Relaxed point defects in Bi2MgO6 (P42/mnm)

Each is one defect in a periodic cell, named by the atoms that it adds and removes. Nearby atoms may have rearranged, and its site needn't be the most stable one. Unless it was free, the lattice is the bulk crystal's, which may come from another functional.

N in place of one O atom (Bi16Mg8NO47, charge -1), loosely relaxed in r2SCAN:
72
Lattice="9.6849 0 0 0 9.6849 0 0 0 9.763" pbc="T T T"
O 6.317 6.281 0.013
O 8.68 0.839 1.487
Bi 3.61 2.684 1.52
O 0.682 3.427 1.547
O 1.004 8.843 1.497
O 3.92 0.65 1.561
Bi 7.29 2.392 1.598
O 5.538 3.76 1.644
O 3.895 5.74 1.618
O 8.823 5.7 1.564
Bi 7.371 7.212 1.565
Bi 2.425 7.286 1.587
O 5.895 8.696 1.571
N 1.357 2.319 1.754
O 1.258 1.882 2.997
O 6.256 1.493 3.22
O 1.524 6.338 3.228
O 8.253 8.107 3.25
Bi 9.645 9.662 3.2
O 8.106 3.362 3.252
Bi 0.021 4.816 3.312
O 6.422 6.338 3.258
O 3.448 8.068 3.269
Bi 4.949 9.527 3.269
O 3.349 3.531 3.425
Bi 4.832 5.043 3.383
O 3.872 0.925 4.769
O 8.628 0.915 4.836
O 0.991 8.758 4.815
Mg 7.217 2.425 4.856
Mg 2.494 2.481 4.92
O 5.769 3.899 4.89
O 8.715 5.771 4.906
Mg 7.316 7.24 4.894
Mg 2.385 7.284 4.877
O 1.002 3.876 4.951
O 3.819 5.84 5.009
O 5.861 8.691 4.952
O 1.439 1.475 6.281
O 6.29 6.265 6.416
Bi 4.789 0.033 6.508
Bi 9.675 0.011 6.46
O 6.293 1.526 6.46
O 8.189 3.312 6.453
Bi 9.67 4.825 6.538
O 1.393 6.427 6.481
O 3.29 8.245 6.452
O 8.248 8.152 6.488
O 3.314 3.22 6.604
Bi 4.763 4.731 6.571
Bi 7.243 2.424 8.108
O 8.677 5.743 8.148
O 3.98 5.912 8.116
Bi 7.189 7.179 8.052
Bi 2.396 7.286 8.101
O 5.838 8.743 8.092
O 3.971 0.866 8.191
O 8.815 0.996 8.181
Bi 2.185 2.2 8.206
O 0.907 3.993 8.153
O 5.875 4.012 8.186
O 1.032 8.913 8.181
O 3.418 3.628 9.501
O 8.17 3.414 9.748
Mg 9.644 4.856 9.687
Mg 4.85 5.004 9.702
O 8.236 8.124 9.652
O 3.444 8.157 9.729
Mg 4.942 9.545 9.703
Mg 9.551 9.539 9.709
O 6.2 1.513 9.759
O 1.443 6.292 9.751

N in place of one O atom (Bi16Mg8NO47, charge +1), loosely relaxed in r2SCAN:
72
Lattice="9.6849 0 0 0 9.6849 0 0 0 9.763" pbc="T T T"
O 6.297 1.638 0.029
O 3.527 8.195 0.042
O 1.38 6.523 0.063
O 8.257 8.122 0.128
O 3.333 3.216 0.16
O 3.873 0.771 1.549
Bi 7.369 2.722 1.501
O 8.679 1.03 1.568
O 5.885 4.116 1.597
O 1.054 4.177 1.595
O 3.895 5.6 1.609
O 8.587 5.562 1.581
Bi 7.122 7.007 1.581
Bi 2.597 7.156 1.623
Bi 2.143 2.279 1.717
O 6.195 8.957 1.837
O 1.101 8.946 1.957
N 0.678 9.274 3.112
Bi 4.716 0.084 3.23
O 6.379 1.602 3.215
Bi 0.068 4.909 3.243
Bi 7.93 0.091 3.261
O 3.499 3.152 3.335
O 8.338 3.318 3.257
Bi 4.784 4.735 3.321
O 6.151 6.339 3.309
O 1.485 6.476 3.28
O 8.303 7.78 3.254
O 3.65 7.975 3.255
O 1.308 8.959 4.123
O 6.052 8.969 4.725
O 1.069 3.923 4.846
O 3.76 0.889 4.897
O 8.671 1.074 4.866
Mg 7.335 2.652 4.923
O 5.922 4.015 4.936
O 3.796 5.657 4.943
O 8.717 5.716 4.889
Mg 7.209 7.075 4.901
Mg 2.586 7.202 4.857
Mg 2.603 2.611 5.047
O 6.278 1.637 6.42
O 1.423 6.558 6.419
O 3.428 8.216 6.442
O 8.196 8.159 6.384
Bi 0.057 0.033 6.514
Bi 4.905 0.053 6.527
O 1.519 1.645 6.496
O 8.332 3.347 6.523
Bi 0.108 4.879 6.521
O 6.217 6.475 6.532
O 3.522 3.311 6.625
Bi 4.884 4.877 6.594
O 8.602 0.801 8.117
Bi 7.293 2.424 8.092
O 8.781 5.809 8.137
Bi 2.443 7.338 8.138
Bi 7.349 7.34 8.12
O 3.915 0.881 8.171
Bi 2.439 2.41 8.218
O 5.869 3.98 8.216
O 1.13 4.106 8.162
O 3.786 5.724 8.204
O 5.912 8.89 8.168
O 0.949 8.761 8.252
O 1.289 1.45 9.647
O 8.414 3.393 9.622
O 6.143 6.376 9.643
Mg 9.561 0.033 9.743
Mg 0.079 4.937 9.737
Mg 4.95 0.086 9.76
Mg 4.742 4.724 9.76

N in place of one O atom (Bi16Mg8NO47, charge +3), loosely relaxed in r2SCAN:
72
Lattice="9.6849 0 0 0 9.6849 0 0 0 9.763" pbc="T T T"
Mg 0.027 0.013 0
O 6.143 1.592 0.003
O 8.325 8.112 0.022
O 8.653 0.984 1.446
O 5.892 8.777 1.44
Bi 2.547 2.522 1.517
Bi 7.219 7.137 1.549
Bi 7.22 2.516 1.584
O 5.744 3.99 1.595
O 3.722 5.624 1.61
O 8.684 5.652 1.567
Bi 2.389 7.276 1.6
O 1.067 8.939 1.63
O 3.772 0.802 1.664
O 0.955 3.872 1.665
Bi 5.004 9.545 3.098
Bi 9.364 9.654 3.086
Bi 4.805 4.85 3.246
O 6.195 6.413 3.246
O 3.559 8.02 3.225
O 8.099 8.057 3.239
O 6.332 1.475 3.255
O 3.376 3.192 3.301
O 8.232 3.289 3.262
Bi 9.634 4.894 3.252
O 1.349 6.507 3.293
N 2.213 0.617 4.477
O 1.693 9.177 4.62
O 3.453 0.747 4.81
O 0.928 3.94 4.846
O 8.791 0.978 4.893
Mg 7.238 2.459 4.872
O 5.832 3.947 4.861
O 3.729 5.611 4.885
O 8.615 5.751 4.893
Mg 2.543 7.163 4.858
Mg 7.214 7.221 4.87
O 5.814 8.815 4.883
Mg 2.444 2.792 4.99
O 1.356 6.482 6.412
O 8.212 8.209 6.442
O 6.253 1.505 6.461
O 1.397 1.629 6.48
O 3.527 3.25 6.514
O 8.235 3.254 6.498
Bi 9.648 4.846 6.507
Bi 4.867 4.886 6.513
O 6.231 6.489 6.482
O 3.423 8.126 6.472
Bi 4.936 9.563 6.637
Bi 9.527 0.167 6.664
O 3.833 0.833 8.127
Bi 2.446 2.437 8.094
Bi 7.173 2.475 8.146
O 1.027 4.004 8.12
O 5.832 4.056 8.149
O 3.785 5.706 8.117
O 8.705 5.707 8.15
Bi 2.358 7.247 8.109
Bi 7.322 7.256 8.127
O 0.974 8.876 8.124
O 8.613 0.937 8.3
O 5.909 8.81 8.257
Mg 4.797 0.005 9.742
O 3.506 3.349 9.682
O 8.213 3.404 9.726
Mg 0.013 4.803 9.743
Mg 4.798 4.903 9.732
O 6.236 6.313 9.689
O 3.395 8.165 9.721
O 1.474 1.534 9.751
O 1.354 6.366 9.757

N in place of one O atom (Bi16Mg8NO47, atomic moments summing to 0.8 μB), loosely relaxed in r2SCAN:
72
Lattice="9.6849 0 0 0 9.6849 0 0 0 9.763" pbc="T T T"
O 6.206 1.513 0.003
O 6.329 6.275 0.008
O 8.707 0.848 1.501
Bi 3.652 2.679 1.51
O 1.004 8.852 1.529
O 3.909 0.651 1.573
Bi 7.294 2.39 1.601
O 0.708 3.465 1.579
O 5.553 3.764 1.644
O 3.895 5.73 1.619
O 8.833 5.704 1.57
Bi 7.358 7.213 1.562
Bi 2.423 7.272 1.589
O 5.883 8.694 1.576
N 1.366 2.356 1.782
O 1.241 1.878 3.004
O 6.255 1.493 3.212
O 1.508 6.311 3.225
O 8.247 8.105 3.246
Bi 9.635 9.65 3.202
O 8.09 3.386 3.253
Bi 9.658 4.842 3.322
O 6.429 6.326 3.256
O 3.444 8.048 3.266
Bi 4.938 9.521 3.276
O 3.362 3.51 3.4
Bi 4.831 5.045 3.385
O 3.877 0.925 4.771
O 8.641 0.922 4.811
O 1.002 8.773 4.792
Mg 7.209 2.424 4.854
Mg 2.496 2.484 4.913
O 0.979 3.877 4.908
O 5.761 3.896 4.89
O 8.706 5.786 4.917
Mg 7.302 7.246 4.895
Mg 2.384 7.274 4.875
O 5.857 8.691 4.948
O 3.818 5.833 5.007
O 1.432 1.485 6.279
O 8.189 3.312 6.449
O 6.295 6.264 6.42
O 3.284 8.25 6.447
Bi 4.793 0.029 6.51
Bi 9.679 0.016 6.455
O 6.305 1.514 6.461
Bi 9.674 4.82 6.535
O 1.396 6.42 6.476
O 8.255 8.16 6.479
O 3.303 3.232 6.604
Bi 4.766 4.735 6.574
Bi 7.249 2.424 8.104
O 8.681 5.742 8.143
O 3.971 5.899 8.121
Bi 7.201 7.183 8.05
Bi 2.398 7.287 8.095
O 5.834 8.731 8.095
O 3.981 0.873 8.192
O 8.818 0.993 8.177
Bi 2.191 2.198 8.205
O 0.902 3.978 8.151
O 5.863 3.994 8.191
O 1.031 8.915 8.172
O 3.41 3.632 9.514
Mg 9.646 4.861 9.683
Mg 4.857 5.008 9.702
O 1.436 6.302 9.748
O 8.241 8.123 9.662
O 3.426 8.166 9.735
Mg 4.941 9.539 9.705
Mg 9.559 9.536 9.708
O 8.191 3.395 9.756

N in place of one O atom (Bi16Mg8NO47, charge +2, atomic moments summing to 0.9 μB), loosely relaxed in r2SCAN:
72
Lattice="9.6849 0 0 0 9.6849 0 0 0 9.763" pbc="T T T"
O 6.065 1.651 0.148
O 8.658 0.775 1.547
Bi 4.286 2.475 1.492
O 1.054 8.91 1.532
O 3.737 0.537 1.589
Bi 7.454 2.468 1.608
O 0.935 3.609 1.618
O 5.785 3.99 1.623
O 8.686 5.519 1.585
O 3.864 5.762 1.598
Bi 7.302 7.152 1.563
Bi 2.416 7.293 1.565
O 5.937 8.752 1.596
N 1.156 2.365 1.73
O 1.237 1.949 2.915
O 5.984 1.667 3.001
O 3.462 3.359 3.19
O 1.433 6.39 3.205
O 8.329 7.934 3.224
Bi 9.617 9.543 3.201
O 8.284 3.266 3.316
O 6.31 6.41 3.276
O 3.453 7.973 3.279
Bi 4.899 9.464 3.281
Bi 9.647 4.918 3.355
Bi 4.761 5.06 3.354
O 8.585 0.874 4.742
O 3.855 0.877 4.77
O 1.05 8.85 4.809
Mg 2.534 2.502 4.857
Mg 7.189 2.464 4.854
O 1.049 3.958 4.865
O 5.777 3.961 4.852
Mg 7.286 7.231 4.898
Mg 2.358 7.278 4.883
O 5.942 8.774 4.928
O 3.694 5.738 4.984
O 8.634 5.72 4.956
O 1.359 1.586 6.28
O 6.249 1.567 6.433
O 6.215 6.352 6.442
O 3.345 8.196 6.45
Bi 4.81 0.018 6.512
Bi 9.651 0.068 6.461
O 8.24 3.253 6.452
Bi 0.01 4.786 6.547
O 1.307 6.479 6.467
O 8.304 8.136 6.456
O 3.383 3.196 6.562
Bi 4.775 4.765 6.552
Bi 7.255 7.21 8.047
Bi 7.209 2.433 8.083
O 8.616 5.655 8.131
O 3.804 5.771 8.107
Bi 2.351 7.292 8.076
O 5.943 8.822 8.096
O 4.003 0.853 8.22
O 8.688 0.917 8.193
Bi 2.291 2.254 8.174
O 1.015 4.04 8.168
O 5.836 4.007 8.201
O 1.064 8.994 8.16
O 8.332 3.297 9.694
O 3.438 3.476 9.75
Mg 9.669 4.884 9.674
Mg 4.78 5.047 9.687
O 6.24 6.359 9.722
O 8.311 8.03 9.716
O 3.455 8.101 9.697
Mg 4.939 9.453 9.706
Mg 9.556 9.527 9.713
O 1.362 6.374 9.757

One interstitial H atom (Bi16HMg8O48, charge +1), loosely relaxed in r2SCAN:
73
Lattice="9.6849 0 0 0 9.6849 0 0 0 9.763" pbc="T T T"
O 6.258 1.523 0.012
O 1.184 1.634 0.012
H 0.399 2.22 0.014
O 8.426 3.203 0.014
O 3.409 3.28 0.012
Mg 4.857 4.828 0.013
Mg 0.005 4.885 0.011
O 1.424 6.348 0.01
O 6.251 6.348 0.013
O 8.268 8.133 0.011
O 3.444 8.156 0.011
Mg 9.653 9.562 0.01
Mg 4.844 9.681 0.012
O 8.703 0.835 1.615
O 3.817 0.863 1.601
Bi 7.279 2.4 1.65
O 1.002 3.958 1.614
O 5.845 3.95 1.608
O 3.861 5.674 1.619
O 8.69 5.689 1.61
Bi 2.44 7.243 1.643
Bi 7.259 7.252 1.645
O 1.012 8.807 1.606
O 5.823 8.812 1.611
Bi 2.468 2.459 1.709
O 6.271 1.539 3.286
O 1.439 1.551 3.286
O 3.439 3.303 3.332
O 8.26 3.28 3.286
Bi 4.882 4.842 3.269
Bi 9.679 4.844 3.265
O 1.441 6.38 3.283
O 6.289 6.397 3.293
O 3.418 8.123 3.284
O 8.261 8.121 3.278
Bi 0.017 9.659 3.261
Bi 4.846 9.67 3.266
O 3.837 0.905 4.893
O 8.7 0.901 4.89
Mg 2.42 2.415 4.892
Mg 7.275 2.399 4.894
O 1.002 3.922 4.894
O 5.883 3.926 4.896
O 3.87 5.758 4.891
O 8.681 5.759 4.893
Mg 2.436 7.243 4.892
Mg 7.279 7.274 4.893
O 1.024 8.755 4.893
O 5.855 8.764 4.893
O 1.447 1.546 6.499
O 6.279 1.534 6.503
O 3.443 3.299 6.453
O 8.267 3.275 6.501
Bi 4.877 4.846 6.519
Bi 9.678 4.845 6.521
O 1.449 6.372 6.501
O 6.293 6.393 6.494
O 3.422 8.122 6.5
O 8.263 8.12 6.51
Bi 0.013 9.664 6.522
Bi 4.846 9.673 6.52
Bi 7.278 2.405 8.139
Bi 2.467 2.459 8.078
Bi 2.438 7.248 8.141
Bi 7.256 7.253 8.142
O 8.705 0.842 8.17
O 3.819 0.866 8.187
O 1.003 3.959 8.171
O 5.846 3.955 8.179
O 3.861 5.677 8.171
O 8.689 5.691 8.176
O 1.011 8.811 8.177
O 5.826 8.816 8.176

Ga in place of one Mg atom (Bi32GaMg15O96, charge +1), relaxed in r2SCAN:
144
Lattice="-9.6849 -9.6849 0 9.6849 -9.6849 0 0 -9.6849 9.763" pbc="T T T"
O 1.417 -17.951 0
O -1.455 -15.99 0
Mg 0.004 -14.524 0
O -3.382 -13.067 0
O 1.465 -13.07 0
O -6.304 -11.141 0
O -1.461 -11.146 0
O 3.384 -11.15 0
Mg -4.839 -9.681 0
Mg 0 -9.685 0
Mg 4.839 -9.689 0
O -3.385 -8.22 0
O 1.461 -8.224 0
O 6.304 -8.229 0
O -6.327 -6.327 0
O -1.465 -6.3 0
O 3.381 -6.303 0
Mg -4.843 -4.843 0
Mg -0.004 -4.846 0
Mg 4.842 -4.843 0
O -3.358 -3.359 0
O 1.457 -3.381 0
O -1.418 -1.418 -0.001
Ga 0 0.001 0
O -0.91 -18.463 1.54
O -8.777 -10.594 1.539
Bi 2.414 -16.956 1.639
Bi -2.43 -16.939 1.621
O -3.917 -15.455 1.6
O 0.925 -15.472 1.6
O -5.769 -13.602 1.601
O -0.93 -13.606 1.604
O 3.916 -13.603 1.603
Bi -7.254 -12.116 1.621
Bi -2.422 -12.107 1.628
Bi 2.422 -12.107 1.629
Bi 7.271 -12.099 1.639
O -3.922 -10.615 1.605
O 0.927 -10.616 1.605
O 5.784 -10.613 1.6
O -5.786 -8.759 1.599
O -0.93 -8.757 1.605
O 3.92 -8.757 1.605
Bi -2.422 -7.263 1.629
Bi 2.422 -7.262 1.628
O -3.919 -5.77 1.603
O 0.927 -5.766 1.605
O -0.927 -3.901 1.6
O -1.483 -20.854 3.282
Bi 0.001 -19.371 3.252
O -3.325 -17.895 3.265
O 1.484 -17.886 3.281
O -6.334 -16.018 3.275
O -1.475 -16.045 3.265
O 3.346 -16.024 3.281
Bi -4.842 -14.528 3.254
Bi 0.004 -14.525 3.252
Bi 4.843 -14.527 3.256
O -8.209 -13.011 3.265
O -3.351 -13.037 3.275
O 1.495 -13.036 3.279
O 6.34 -13.031 3.281
O -6.36 -11.16 3.266
O -1.493 -11.177 3.277
O 3.351 -11.179 3.279
Bi -4.84 -9.681 3.252
Bi 0 -9.685 3.251
Bi 4.84 -9.688 3.252
O -3.35 -8.191 3.279
O 1.493 -8.193 3.277
O -1.495 -6.334 3.279
Bi -0.004 -4.845 3.252
Mg -2.422 -21.792 4.888
O 0.961 -20.33 4.871
O -5.801 -18.408 4.882
O -0.959 -18.41 4.87
O 3.885 -18.408 4.881
Mg -2.42 -16.95 4.879
Mg 2.422 -16.948 4.888
O -8.723 -15.486 4.882
O -3.88 -15.49 4.879
O 0.962 -15.486 4.881
O 5.804 -15.49 4.885
O -5.804 -13.565 4.878
O -0.962 -13.57 4.881
O 3.881 -13.565 4.884
O 8.723 -13.569 4.881
Mg -7.265 -12.106 4.879
Mg -2.422 -12.107 4.875
Mg 2.42 -12.105 4.884
O -3.885 -10.647 4.882
O 0.96 -10.645 4.892
O 5.8 -10.647 4.881
O -0.96 -8.725 4.892
Mg -2.42 -7.265 4.884
Mg 2.422 -7.263 4.875
Bi 0.003 -24.21 6.511
O 1.495 -22.721 6.484
O -1.493 -20.862 6.485
O 3.35 -20.864 6.484
Bi -4.841 -19.367 6.511
Bi 0 -19.37 6.512
Bi 4.84 -19.374 6.511
O -3.351 -17.876 6.484
O 1.492 -17.878 6.485
O 6.359 -17.895 6.497
O -6.34 -16.024 6.482
O -1.495 -16.019 6.484
O 3.351 -16.018 6.488
O 8.209 -16.044 6.498
Bi -4.843 -14.528 6.507
Bi -0.004 -14.53 6.511
Bi 4.841 -14.527 6.51
O -3.346 -13.031 6.482
O 1.475 -13.011 6.497
O 6.333 -13.037 6.488
O -1.485 -11.169 6.481
O 3.325 -11.16 6.498
Bi -0.001 -9.686 6.511
O 1.483 -8.201 6.482
Bi -2.423 -21.793 8.135
Bi 2.422 -21.792 8.134
Bi -7.272 -16.956 8.124
Bi -2.422 -16.948 8.134
Bi 2.422 -16.948 8.135
Bi 7.254 -16.94 8.142
Bi -2.414 -12.099 8.123
Bi 2.43 -12.115 8.142
O 0.927 -25.154 8.163
O -0.927 -23.289 8.158
O 3.918 -23.285 8.16
O -3.92 -20.298 8.158
O 0.93 -20.298 8.158
O 5.786 -20.296 8.163
O 8.777 -18.462 8.223
O -5.784 -18.442 8.163
O -0.928 -18.439 8.158
O 3.922 -18.44 8.158
O -3.917 -15.452 8.16
O 5.769 -15.453 8.162
O 0.929 -15.449 8.158
O -0.925 -13.583 8.163
O 3.917 -13.599 8.162
O 0.909 -10.592 8.223

Ga in place of one Mg atom (Bi16GaMg7O48, charge +1), loosely relaxed in HSE06:
72
Lattice="9.6849 0 0 0 9.6849 0 0 0 9.763" pbc="T T T"
Ga 0.001 0.001 0
Mg 4.844 0.001 -0.001
O 1.427 1.428 0
O 6.318 1.473 0
O 3.342 3.34 -0.001
O 8.216 3.368 0
Mg 0.001 4.843 -0.001
Mg 4.844 4.843 -0.001
O 1.474 6.319 -0.001
O 6.346 6.346 -0.001
O 3.369 8.214 0
O 8.778 0.907 1.55
O 0.91 8.779 1.55
O 3.905 0.934 1.62
Bi 2.415 2.413 1.64
Bi 7.257 2.43 1.622
O 0.936 3.906 1.62
O 5.773 3.914 1.618
O 3.914 5.772 1.618
O 8.752 5.781 1.619
Bi 2.432 7.255 1.622
Bi 7.273 7.271 1.64
O 5.782 8.752 1.62
Bi 0.002 0 3.249
O 6.359 1.469 3.245
O 8.219 3.327 3.245
O 1.463 6.365 3.245
O 3.322 8.223 3.245
Bi 4.845 0 3.251
O 1.476 1.482 3.26
O 3.351 3.355 3.256
Bi 0.002 4.843 3.251
Bi 4.844 4.843 3.254
O 6.331 6.336 3.256
O 8.206 8.209 3.261
O 8.74 0.946 4.881
O 3.909 0.959 4.88
Mg 2.428 2.428 4.881
Mg 7.268 2.418 4.881
O 0.96 3.909 4.881
O 5.795 3.892 4.882
O 3.892 5.794 4.88
O 8.727 5.778 4.88
Mg 2.419 7.268 4.881
Mg 7.259 7.259 4.881
O 0.948 8.74 4.882
O 5.779 8.728 4.882
Bi 0 0.001 6.514
Bi 4.843 0.002 6.511
O 1.481 1.477 6.501
O 6.365 1.463 6.517
O 3.355 3.35 6.506
O 8.224 3.321 6.517
Bi 0.001 4.844 6.511
Bi 4.843 4.844 6.508
O 6.336 6.331 6.506
O 1.468 6.36 6.517
O 3.328 8.218 6.517
O 8.211 8.204 6.502
O 3.905 0.934 8.142
Bi 2.414 2.415 8.122
Bi 7.256 2.431 8.14
O 0.935 3.906 8.142
O 5.774 3.914 8.144
O 3.914 5.773 8.144
O 8.752 5.781 8.143
Bi 2.431 7.257 8.14
Bi 7.272 7.273 8.122
O 5.782 8.752 8.143
O 8.778 0.907 8.214
O 0.909 8.779 8.213
O 8.26 8.258 9.762

Ga in place of one Mg atom (Bi16GaMg7O48, atomic moments summing to 0.9 μB), loosely relaxed in HSE06:
72
Lattice="9.6849 0 0 0 9.6849 0 0 0 9.763" pbc="T T T"
Ga 0 0.004 0.003
Mg 4.842 0.004 0.003
O 1.423 1.429 0.003
O 6.313 1.474 0.004
O 3.346 3.35 0.002
O 8.216 3.373 0.004
Mg -0.001 4.846 0.003
Mg 4.842 4.846 0.003
O 1.468 6.318 0.003
O 6.337 6.343 0.003
O 3.372 8.218 0.003
O 8.26 8.263 0.003
O 8.775 0.911 1.549
O 0.91 8.781 1.544
O 3.904 0.938 1.619
Bi 2.415 2.418 1.641
Bi 7.256 2.432 1.625
O 0.937 3.909 1.617
O 5.774 3.916 1.617
O 3.911 5.775 1.619
O 8.748 5.782 1.619
Bi 2.428 7.26 1.625
Bi 7.27 7.274 1.642
O 5.781 8.753 1.618
O 1.464 6.365 3.25
O 3.325 8.223 3.25
Bi 0.001 0.003 3.253
Bi 4.841 0.005 3.254
O 1.482 1.481 3.263
O 6.361 1.467 3.25
O 8.223 3.325 3.25
O 3.357 3.354 3.261
Bi -0.001 4.847 3.254
Bi 4.843 4.845 3.259
O 6.332 6.333 3.262
O 8.209 8.204 3.263
O 3.904 0.965 4.886
O 8.735 0.952 4.885
Mg 2.426 2.431 4.884
Mg 7.268 2.42 4.885
O 0.962 3.91 4.883
O 5.798 3.892 4.884
O 3.887 5.8 4.885
O 8.722 5.783 4.886
Mg 2.417 7.271 4.884
Mg 7.258 7.262 4.884
O 0.95 8.74 4.884
O 5.78 8.728 4.883
Bi 4.842 0.004 6.515
Bi 9.684 0.004 6.517
O 1.475 1.488 6.505
O 6.359 1.469 6.519
O 8.221 3.327 6.519
O 3.352 3.359 6.507
Bi -0.001 4.846 6.515
Bi 4.841 4.846 6.51
O 6.327 6.338 6.507
O 1.462 6.367 6.519
O 3.323 8.224 6.519
O 8.203 8.21 6.505
Bi 2.413 2.418 8.126
Bi 7.256 2.432 8.145
O 5.773 3.917 8.15
Bi 2.428 7.26 8.145
Bi 7.269 7.274 8.127
O 5.779 8.754 8.15
O 3.903 0.94 8.151
O 8.774 0.912 8.225
O 0.936 3.911 8.15
O 3.91 5.777 8.152
O 8.746 5.783 8.152
O 0.909 8.782 8.221

One O vacancy (Bi20Mg10O59), relaxed in HSE06:
89
Lattice="9.6641 -4.832 0 14.4961 4.832 0 19.3282 -4.832 9.6799" pbc="T T T"
O 8.19 -1.495 0.007
O 17.817 -1.46 0.008
Mg 14.479 -0.001 0.033
Mg 19.315 -0.017 -0.001
O 11.097 1.431 0.01
O 6.285 1.487 0.024
O 15.952 1.495 0.02
O 13.006 -1.492 0.127
O 13.514 -3.909 1.622
Bi 21.693 -2.466 1.628
Bi 7.236 -2.437 1.603
Bi 16.904 -2.414 1.623
O 5.753 -0.95 1.613
O 10.585 -0.994 1.616
O 20.24 -0.967 1.61
O 25.135 -0.871 1.566
O 8.712 0.916 1.616
O 18.393 0.935 1.618
O 23.288 0.953 1.563
Bi 16.939 2.44 1.608
O 15.411 -0.929 1.663
O 13.532 0.91 1.653
Bi 12.235 -2.266 1.8
Bi 19.289 -4.864 3.219
Bi 14.501 -4.847 3.227
O 15.95 -3.35 3.217
O 20.787 -3.394 3.23
O 11.181 -3.337 3.213
O 8.16 -1.515 3.206
O 17.836 -1.492 3.226
O 22.679 -1.483 3.183
O 27.51 -1.472 3.227
Bi 19.323 -0.014 3.217
Bi 24.163 0.005 3.199
O 20.82 1.45 3.204
O 15.989 1.547 3.219
Bi 14.549 0.066 3.265
O 13.071 -1.427 3.401
O 20.209 -5.852 4.814
O 18.32 -3.96 4.819
O 13.553 -3.904 4.843
O 28.031 -3.889 4.824
Mg 16.902 -2.447 4.84
Mg 21.738 -2.419 4.822
Mg 31.404 -2.42 4.832
O 29.924 -0.957 4.839
O 20.251 -0.937 4.822
O 25.088 -0.926 4.827
O 23.213 0.931 4.821
O 23.263 -3.86 4.858
Mg 12.055 -2.449 4.91
Mg 26.577 -2.391 4.852
O 15.475 -0.924 4.861
O 20.754 -3.421 6.29
O 27.498 -6.351 6.434
Bi 19.321 -4.861 6.436
Bi 28.939 -4.83 6.445
O 30.447 -3.352 6.415
O 25.642 -3.338 6.449
O 22.675 -6.346 6.467
Bi 24.184 -4.858 6.478
O 15.993 -3.405 6.466
O 35.245 -3.367 6.493
O 22.627 -1.516 6.476
O 27.485 -1.455 6.461
O 32.341 -1.5 6.494
Bi 24.099 -0.042 6.464
Bi 28.982 -0.013 6.465
O 29.841 -5.715 8.027
Bi 21.635 -2.518 8.035
Bi 31.34 -2.483 8.047
Bi 26.599 -7.277 8.056
O 25.142 -5.814 8.073
O 34.714 -5.776 8.083
O 20.307 -5.706 8.101
O 23.28 -3.969 8.051
O 18.479 -3.87 8.1
O 28.009 -3.861 8.055
O 32.836 -3.939 8.079
O 37.713 -3.904 8.074
Bi 26.541 -2.407 8.064
Bi 36.231 -2.427 8.066
O 29.905 -0.968 8.07
O 22.7 -6.311 9.674
Mg 24.189 -4.846 9.669
Mg 28.946 -4.831 9.657
O 40.158 -3.407 9.675
O 32.282 -1.563 9.672
Mg 33.649 -0.195 9.667

Sn in place of one Bi atom (Bi15Mg8O48Sn, charge +1), loosely relaxed in r2SCAN:
72
Lattice="9.6849 0 0 0 9.6849 0 0 0 9.763" pbc="T T T"
Mg 4.835 0.004 0.014
O 8.244 3.404 0.013
O 3.37 8.235 0.003
Mg 0.109 9.611 0.011
O 6.437 1.382 0.08
O 8.212 8.27 0.068
Bi 2.393 2.475 1.53
O 3.815 0.914 1.643
O 5.681 3.876 1.609
O 0.99 4.038 1.57
O 3.87 5.725 1.622
O 8.737 5.771 1.609
Bi 7.21 7.221 1.633
Bi 2.422 7.274 1.637
O 5.718 8.723 1.599
Bi 7.266 2.525 1.653
O 0.906 8.729 1.691
O 9.143 1.159 1.781
O 0.601 1.601 2.654
O 6.417 1.436 3.238
O 3.237 3.258 3.277
O 8.128 3.45 3.306
Bi 4.796 4.815 3.277
Bi 0.016 4.868 3.254
O 6.293 6.29 3.285
O 1.472 6.38 3.303
O 3.376 8.172 3.288
O 8.073 8.185 3.27
Bi 4.854 9.674 3.255
Sn 9.662 9.35 3.374
O 8.782 0.858 4.824
O 3.851 0.966 4.859
Mg 7.333 2.346 4.881
O 0.94 3.83 4.861
O 5.763 3.804 4.873
O 3.859 5.745 4.908
O 8.75 5.828 4.885
Mg 7.229 7.244 4.886
Mg 2.457 7.253 4.905
O 1.07 8.74 4.923
O 5.796 8.734 4.895
Mg 2.516 2.529 4.992
Bi 0.022 0.011 6.506
Bi 4.841 0.009 6.519
O 1.53 1.505 6.46
O 6.375 1.461 6.492
O 8.205 3.329 6.488
O 3.396 3.382 6.529
Bi -0.001 4.841 6.51
Bi 4.907 4.839 6.533
O 1.521 6.299 6.489
O 6.369 6.333 6.504
O 3.397 8.168 6.5
O 8.206 8.196 6.477
Bi 2.426 2.431 8.108
Bi 2.444 7.245 8.13
Bi 7.298 7.314 8.149
O 0.949 8.736 8.136
O 8.806 0.922 8.191
O 3.956 0.97 8.17
Bi 7.298 2.391 8.151
O 0.919 3.906 8.16
O 5.794 3.87 8.19
O 3.947 5.767 8.162
O 8.757 5.79 8.158
O 5.784 8.774 8.173
O 1.49 1.435 9.704
O 3.382 3.399 9.722
O 6.31 6.295 9.74
Mg 0 4.894 9.751
Mg 4.837 4.853 9.76
O 1.46 6.331 9.759
